Computed properties of CaMgPF (P4/nmm)

This crystal was modelled from BaMgPF (P4/nmm; itself a constructed crystal) by replacing Ba by Ca.

The geometry is from r2SCAN+rVV10 (VASP, 520 eV cutoff) under symmetry constraints. Single-point runs followed with the hybrid HSE06 (VASP) and GLLB-SC (GPAW). Values from rev-vdW-DF2 (Quantum ESPRESSO) follow a separate relaxation.

Computing times, on virtual CPUs of a shared Intel Xeon server
Method | k-points | One run
r2SCAN+rVV10 (VASP) | 6×6×3 | not given
rev-vdW-DF2 (Quantum ESPRESSO) | 6×6×3 | 3.2 min on 4 CPUs
GLLB-SC (GPAW) | 6×6×3 | not given
SCAN+rVV10 (VASP) | 6×6×3 | not given
DD-PBE0 (VASP) | 4×4×2 | not given
HSE06 (VASP) | 4×4×2 | not given
One run is the wall time to compute the 8-atom cell from scratch, at fixed geometry with those k-points, plus any analysis of its bands, orbitals and charges, which differs between methods. One run of DD-PBE0 (VASP) leaves out the run for its permittivity.

The formation energy's elemental references include orthorhombic P.

Property | r2SCAN+rVV10 | HSE06 | rev-vdW-DF2 | GLLB-SC
Band gap (eV) | 1.99 | 2.32 | 1.60 | 3.28
Formation energy (eV/atom) | −2.246 | n/a | −2.090 | n/a
Volume per atom (Å³) | 17.70 | n/a | 17.81 | n/a
Bulk modulus (GPa) | 63 | n/a | 59 | n/a
Harmonic-mean electron mass (m_e) | 0.410 | n/a | n/a | 0.437
Shear modulus (GPa) | 33 | n/a | 30 | n/a

In r2SCAN+rVV10 the gap is nearly direct; the valence edge is mainly P p.

At 0 K, rev-vdW-DF2 finds no imaginary vibration at the zone centre.

The crystal is tetragonal (P4/nmm). Its primitive cell in extended XYZ format, in Å:
8
Lattice="4.0556 0 0 0 4.0556 0 0 0 8.6111" pbc="T T T"
F 0 0 4.306
F 2.028 2.028 4.306
Mg 0 0 0
Mg 2.028 2.028 0
P 2.028 0 7.067
P 0 2.028 1.544
Ca 2.028 0 3.102
Ca 0 2.028 5.509

Ca has 4 F at 2.36 Å.